Relaxed surfaces of Ni3PdSi4 (P21/m)

Miller indices refer to the conventional cell with roughly a = 5.3 Å, b = 3.3 Å, c = 11.6 Å, beta = 90.3°. A slab's termination, or an adsorbate's site, needn't be the most stable one. Unless it was free, the lattice is the bulk crystal's, which may come from another functional.

A (016) slab (42 Ni, 14 Pd and 56 Si atoms), relaxed in r2SCAN:
112
Lattice="5.247 0 0 -0.0547 23.2093 0 0 0 26.4261" pbc="T T F"
Ni 2.515 18.932 7.357
Ni 0.163 1.139 7.48
Si 3.427 21.029 7.534
Si 4.359 3.142 7.63
Si 1.134 17.192 7.599
Si 1.817 22.805 7.552
Pd 5.105 19.197 7.713
Ni 2.719 1.675 7.895
Ni 2.684 4.203 8.749
Si 0.96 13.883 8.842
Ni 0.016 21.761 8.789
Pd 0.183 9.892 8.899
Si 1.054 2.574 9.036
Si 3.461 6.39 8.993
Si 2.074 8.357 9.044
Si 4.461 12.16 8.984
Ni 2.414 15.791 8.972
Si 3.471 17.88 9.072
Si 1.582 19.983 9.098
Si 4.207 0.486 9.165
Ni 5.172 4.567 9.246
Ni 2.845 10.543 9.339
Pd 5.153 16.093 9.368
Ni 2.616 21.957 9.596
Pd 0.086 7.171 10.294
Ni 2.634 13.083 10.298
Ni 2.58 1.282 10.487
Si 1.722 5.305 10.501
Ni -0.027 18.739 10.456
Si 3.563 3.377 10.637
Si 4.045 9.186 10.647
Si 1.18 11.277 10.576
Si 0.866 22.777 10.75
Si 1.624 17.031 10.79
Si 4.307 20.855 10.755
Si 3.47 15.153 10.862
Ni -0.003 1.658 10.985
Ni 2.623 19.125 10.985
Ni 2.678 7.353 11.145
Pd -0.028 13.352 11.064
Pd 0.037 4.182 12.057
Ni 2.574 10.068 12.13
Ni 2.562 21.604 12.109
Ni -0.004 15.87 12.183
Si 1.763 2.419 12.319
Si 1.045 8.269 12.343
Si 0.921 19.838 12.321
Si 3.59 0.473 12.366
Si 4.269 6.358 12.413
Si 3.454 12.231 12.395
Si 1.708 14.146 12.428
Si 4.268 17.944 12.38
Ni 2.656 4.614 12.58
Pd 5.206 10.434 12.579
Ni 2.63 16.219 12.741
Ni -0.049 21.915 12.66
Ni 2.563 18.682 13.685
Pd 0.041 1.257 13.847
Ni 2.591 7.077 13.846
Ni -0.005 12.985 13.766
Si 0.978 5.333 14.013
Si 0.925 16.956 14.046
Si 3.484 20.755 13.998
Si 1.738 22.669 14.031
Si 4.202 3.422 14.083
Si 3.484 9.272 14.107
Si 1.657 11.218 14.06
Si 4.272 15.062 14.105
Ni 5.196 19.031 14.243
Ni 2.673 1.623 14.296
Ni 2.63 13.296 14.317
Pd 5.21 7.509 14.37
Ni 2.569 4.338 15.281
Ni 0.003 10.033 15.441
Ni 2.57 15.776 15.441
Pd -0.027 21.548 15.362
Si 3.569 17.87 15.636
Si 1.723 19.747 15.564
Si 4.326 12.124 15.676
Si 0.885 14.045 15.671
Si 1.202 2.505 15.779
Si 1.684 8.314 15.789
Si 4.067 0.414 15.85
Si 3.525 6.386 15.925
Ni 2.667 10.409 15.939
Ni -0.027 16.161 15.97
Pd 5.161 4.52 16.132
Ni 2.558 21.817 16.128
Ni 2.576 12.943 16.83
Ni 2.403 1.148 17.087
Pd 0.039 18.807 17.058
Ni 0.075 7.124 17.181
Si 1.04 11.205 17.261
Si 3.61 14.918 17.328
Si 3.173 3.334 17.382
Si 1.786 5.301 17.433
Si 4.193 9.117 17.39
Si 1.721 17.021 17.354
Si 0.732 22.74 17.442
Pd 5.064 1.799 17.527
Ni 2.778 19.109 17.454
Ni 5.177 13.139 17.637
Si 4.233 21.017 17.584
Ni 2.563 7.488 17.677
Ni 2.528 10.016 18.531
Pd 0.087 15.703 18.713
Si 0.888 8.549 18.796
Si 4.058 17.709 18.827
Ni 5.084 10.552 18.946
Si 3.375 12.095 18.874
Si 1.766 13.871 18.892
Ni 2.677 15.969 19.069

A (011) slab (24 Ni, 8 Pd and 32 Si atoms), relaxed in r2SCAN:
64
Lattice="5.247 0 0 -0.0547 11.9568 0 0 0 27.3787" pbc="T T F"
Si 3.512 4.266 7.409
Ni 0.047 5.549 7.935
Si 4.225 0.673 8.088
Ni 2.667 6.263 8.147
Si 0.868 7.635 8.411
Ni 2.627 2.273 8.479
Pd 5.193 2.856 8.488
Si 3.352 9.029 8.74
Si 1.657 4.43 9.033
Pd 5.191 10.647 9.046
Ni 2.634 11.406 9.213
Si 1.051 0.946 9.519
Si 4.269 6.292 9.737
Si 3.504 3.15 10.348
Ni 2.527 7.619 10.317
Ni 5.168 8.312 10.354
Si 1.717 9.773 10.575
Ni 0.005 4.544 10.88
Si 4.098 11.636 11.006
Ni 2.612 5.175 11.064
Ni 2.575 1.274 11.423
Si 0.878 6.607 11.547
Pd 5.213 1.868 11.605
Si 3.505 8.492 12.106
Si 1.683 3.422 12.169
Pd 0.015 10.004 12.428
Ni 2.633 10.655 12.589
Si 4.258 5.343 12.796
Si 1.078 0.211 12.958
Ni 2.55 6.789 13.273
Si 3.486 2.085 13.449
Ni 5.194 7.426 13.487
Ni -0.002 3.585 13.891
Si 1.707 8.926 13.93
Ni 2.643 4.222 14.106
Si 4.114 10.8 14.421
Si 0.935 5.668 14.583
Ni 2.559 0.356 14.79
Pd 5.177 1.007 14.951
Si 3.51 7.589 15.209
Si 1.688 2.52 15.273
Si 4.314 4.404 15.832
Pd -0.021 9.143 15.773
Ni 2.617 9.737 15.955
Ni 2.58 5.837 16.315
Si 1.039 11.332 16.373
Ni 5.187 6.467 16.499
Si 3.476 1.239 16.803
Ni 0.025 2.699 17.025
Si 1.688 7.861 17.031
Ni 2.665 3.392 17.061
Si 0.923 4.719 17.641
Si 4.141 10.066 17.86
Ni 2.504 11.562 18.165
Pd 0.001 0.364 18.333
Si 3.535 6.581 18.346
Si 1.841 1.982 18.638
Pd -0.001 8.155 18.89
Ni 2.565 8.738 18.9
Si 4.324 3.376 18.968
Ni 2.525 4.748 19.231
Si 0.967 10.338 19.291
Ni 5.146 5.462 19.443
Si 1.68 6.745 19.97
